Relaxed structures: CsZn4BiAs2

Hydrostatic pressure was applied to CsZn4BiAs2. The atoms and the lattice relaxed at each pressure.

CsZn4BiAs2 (P4/mmm), relaxed in r2SCAN (our DFT code):
{"group": "P4/mmm", "cell": {"a": 4.267, "c": 11.155}, "sites": [["As", "2h", 0.5, 0.5, 0.2102], ["Bi", "1b", 0, 0, 0.5], ["Cs", "1a", 0, 0, 0], ["Zn", "4i", 0, 0.5, 0.33]]}

CsZn4BiAs2 (P4/mmm), relaxed in PBEsol (our DFT code):
{"group": "P4/mmm", "cell": {"a": 4.188, "c": 11.117}, "sites": [["As", "2h", 0.5, 0.5, 0.2022], ["Bi", "1b", 0, 0, 0.5], ["Cs", "1a", 0, 0, 0], ["Zn", "4i", 0, 0.5, 0.3245]]}

CsZn4BiAs2 (P4/mmm), relaxed in optB88-vdW (VASP):
{"group": "P4/mmm", "cell": {"a": 4.31, "c": 11.124}, "sites": [["As", "2h", 0.5, 0.5, 0.2018], ["Bi", "1b", 0, 0, 0.5], ["Cs", "1a", 0, 0, 0], ["Zn", "4i", 0, 0.5, 0.3255]]}

CsZn4BiAs2 (P4/mmm), relaxed in mBEEF (VASP):
{"group": "P4/mmm", "cell": {"a": 4.205, "c": 11.486}, "sites": [["As", "2h", 0.5, 0.5, 0.2103], ["Bi", "1b", 0, 0, 0.5], ["Cs", "1a", 0, 0, 0], ["Zn", "4i", 0, 0.5, 0.328]]}

CsZn4BiAs2 (P4/mmm), relaxed in HISS+SOC (our DFT code):
{"group": "P4/mmm", "cell": {"a": 4.285, "c": 11.121}, "sites": [["As", "2h", 0.5, 0.5, 0.2121], ["Bi", "1b", 0, 0, 0.5], ["Cs", "1a", 0, 0, 0], ["Zn", "4i", 0, 0.5, 0.3306]]}

CsZn4BiAs2 (P4/mmm), relaxed in HSE06 (our DFT code):
{"group": "P4/mmm", "cell": {"a": 4.304, "c": 11.19}, "sites": [["As", "2h", 0.5, 0.5, 0.2109], ["Bi", "1b", 0, 0, 0.5], ["Cs", "1a", 0, 0, 0], ["Zn", "4i", 0, 0.5, 0.3306]]}

CsZn4BiAs2 (P4/mmm), relaxed in LDA (CP2K):
{"group": "P4/mmm", "cell": {"a": 4.16, "c": 10.896}, "sites": [["As", "2h", 0.5, 0.5, 0.1999], ["Bi", "1b", 0, 0, 0.5], ["Cs", "1a", 0, 0, 0], ["Zn", "4i", 0, 0.5, 0.3245]]}

CsZn4BiAs2 (P4/mmm), at 0.5 GPa, relaxed in r2SCAN (our DFT code):
{"group": "P4/mmm", "cell": {"a": 4.251, "c": 11.077}, "sites": [["As", "2h", 0.5, 0.5, 0.2081], ["Bi", "1b", 0, 0, 0.5], ["Cs", "1a", 0, 0, 0], ["Zn", "4i", 0, 0.5, 0.3289]]}

CsZn4BiAs2 (P4/mmm), at 0.5 GPa, relaxed in PBEsol (our DFT code):
{"group": "P4/mmm", "cell": {"a": 4.18, "c": 11.009}, "sites": [["As", "2h", 0.5, 0.5, 0.2006], ["Bi", "1b", 0, 0, 0.5], ["Cs", "1a", 0, 0, 0], ["Zn", "4i", 0, 0.5, 0.3241]]}

CsZn4BiAs2 (P4/mmm), at 0.5 GPa, relaxed in optB88-vdW (VASP):
{"group": "P4/mmm", "cell": {"a": 4.289, "c": 11.059}, "sites": [["As", "2h", 0.5, 0.5, 0.1998], ["Bi", "1b", 0, 0, 0.5], ["Cs", "1a", 0, 0, 0], ["Zn", "4i", 0, 0.5, 0.3245]]}

CsZn4BiAs2 (P4/mmm), at 0.5 GPa, relaxed in HSE06 (our DFT code):
{"group": "P4/mmm", "cell": {"a": 4.286, "c": 11.099}, "sites": [["As", "2h", 0.5, 0.5, 0.2085], ["Bi", "1b", 0, 0, 0.5], ["Cs", "1a", 0, 0, 0], ["Zn", "4i", 0, 0.5, 0.3295]]}

CsZn4BiAs2 (P4/mmm), at 1 GPa, relaxed in r2SCAN (our DFT code):
{"group": "P4/mmm", "cell": {"a": 4.235, "c": 11.007}, "sites": [["As", "2h", 0.5, 0.5, 0.2062], ["Bi", "1b", 0, 0, 0.5], ["Cs", "1a", 0, 0, 0], ["Zn", "4i", 0, 0.5, 0.328]]}

CsZn4BiAs2 (P4/mmm), at 1 GPa, relaxed in PBEsol (our DFT code):
{"group": "P4/mmm", "cell": {"a": 4.165, "c": 10.938}, "sites": [["As", "2h", 0.5, 0.5, 0.1986], ["Bi", "1b", 0, 0, 0.5], ["Cs", "1a", 0, 0, 0], ["Zn", "4i", 0, 0.5, 0.3231]]}

CsZn4BiAs2 (P4/mmm), at 1 GPa, relaxed in optB88-vdW (VASP):
{"group": "P4/mmm", "cell": {"a": 4.269, "c": 11.0}, "sites": [["As", "2h", 0.5, 0.5, 0.1979], ["Bi", "1b", 0, 0, 0.5], ["Cs", "1a", 0, 0, 0], ["Zn", "4i", 0, 0.5, 0.3236]]}

CsZn4BiAs2 (P4/mmm), at 1 GPa, relaxed in mBEEF (VASP):
{"group": "P4/mmm", "cell": {"a": 4.207, "c": 11.177}, "sites": [["As", "2h", 0.5, 0.5, 0.2108], ["Bi", "1b", 0, 0, 0.5], ["Cs", "1a", 0, 0, 0], ["Zn", "4i", 0, 0.5, 0.3321]]}

CsZn4BiAs2 (P4/mmm), at 1 GPa, relaxed in HSE06 (our DFT code):
{"group": "P4/mmm", "cell": {"a": 4.27, "c": 11.017}, "sites": [["As", "2h", 0.5, 0.5, 0.2064], ["Bi", "1b", 0, 0, 0.5], ["Cs", "1a", 0, 0, 0], ["Zn", "4i", 0, 0.5, 0.3285]]}

CsZn4BiAs2 (P4/mmm), at 1.5 GPa, relaxed in r2SCAN (our DFT code):
{"group": "P4/mmm", "cell": {"a": 4.22, "c": 10.944}, "sites": [["As", "2h", 0.5, 0.5, 0.2045], ["Bi", "1b", 0, 0, 0.5], ["Cs", "1a", 0, 0, 0], ["Zn", "4i", 0, 0.5, 0.3271]]}

CsZn4BiAs2 (P4/mmm), at 1.5 GPa, relaxed in PBEsol (our DFT code):
{"group": "P4/mmm", "cell": {"a": 4.15, "c": 10.881}, "sites": [["As", "2h", 0.5, 0.5, 0.1968], ["Bi", "1b", 0, 0, 0.5], ["Cs", "1a", 0, 0, 0], ["Zn", "4i", 0, 0.5, 0.3223]]}

CsZn4BiAs2 (P4/mmm), at 1.5 GPa, relaxed in optB88-vdW (VASP):
{"group": "P4/mmm", "cell": {"a": 4.251, "c": 10.948}, "sites": [["As", "2h", 0.5, 0.5, 0.1963], ["Bi", "1b", 0, 0, 0.5], ["Cs", "1a", 0, 0, 0], ["Zn", "4i", 0, 0.5, 0.3227]]}

CsZn4BiAs2 (P4/mmm), at 1.5 GPa, relaxed in HSE06 (our DFT code):
{"group": "P4/mmm", "cell": {"a": 4.255, "c": 10.942}, "sites": [["As", "2h", 0.5, 0.5, 0.2044], ["Bi", "1b", 0, 0, 0.5], ["Cs", "1a", 0, 0, 0], ["Zn", "4i", 0, 0.5, 0.3276]]}

CsZn4BiAs2 (P4/mmm), at 2 GPa, relaxed in r2SCAN (our DFT code):
{"group": "P4/mmm", "cell": {"a": 4.206, "c": 10.887}, "sites": [["As", "2h", 0.5, 0.5, 0.2028], ["Bi", "1b", 0, 0, 0.5], ["Cs", "1a", 0, 0, 0], ["Zn", "4i", 0, 0.5, 0.3263]]}

CsZn4BiAs2 (P4/mmm), at 2 GPa, relaxed in PBEsol (our DFT code):
{"group": "P4/mmm", "cell": {"a": 4.136, "c": 10.828}, "sites": [["As", "2h", 0.5, 0.5, 0.1951], ["Bi", "1b", 0, 0, 0.5], ["Cs", "1a", 0, 0, 0], ["Zn", "4i", 0, 0.5, 0.3214]]}

CsZn4BiAs2 (P4/mmm), at 2 GPa, relaxed in optB88-vdW (VASP):
{"group": "P4/mmm", "cell": {"a": 4.233, "c": 10.902}, "sites": [["As", "2h", 0.5, 0.5, 0.1946], ["Bi", "1b", 0, 0, 0.5], ["Cs", "1a", 0, 0, 0], ["Zn", "4i", 0, 0.5, 0.3218]]}

CsZn4BiAs2 (P4/mmm), at 2 GPa, relaxed in HISS+SOC (our DFT code):
{"group": "P4/mmm", "cell": {"a": 4.223, "c": 10.834}, "sites": [["As", "2h", 0.5, 0.5, 0.2041], ["Bi", "1b", 0, 0, 0.5], ["Cs", "1a", 0, 0, 0], ["Zn", "4i", 0, 0.5, 0.3268]]}

CsZn4BiAs2 (P4/mmm), at 2 GPa, relaxed in HSE06 (our DFT code):
{"group": "P4/mmm", "cell": {"a": 4.241, "c": 10.873}, "sites": [["As", "2h", 0.5, 0.5, 0.2026], ["Bi", "1b", 0, 0, 0.5], ["Cs", "1a", 0, 0, 0], ["Zn", "4i", 0, 0.5, 0.3267]]}

CsZn4BiAs2 (P4/mmm), at 2 GPa, relaxed in LDA (CP2K):
{"group": "P4/mmm", "cell": {"a": 4.103, "c": 10.704}, "sites": [["As", "2h", 0.5, 0.5, 0.1937], ["Bi", "1b", 0, 0, 0.5], ["Cs", "1a", 0, 0, 0], ["Zn", "4i", 0, 0.5, 0.3214]]}
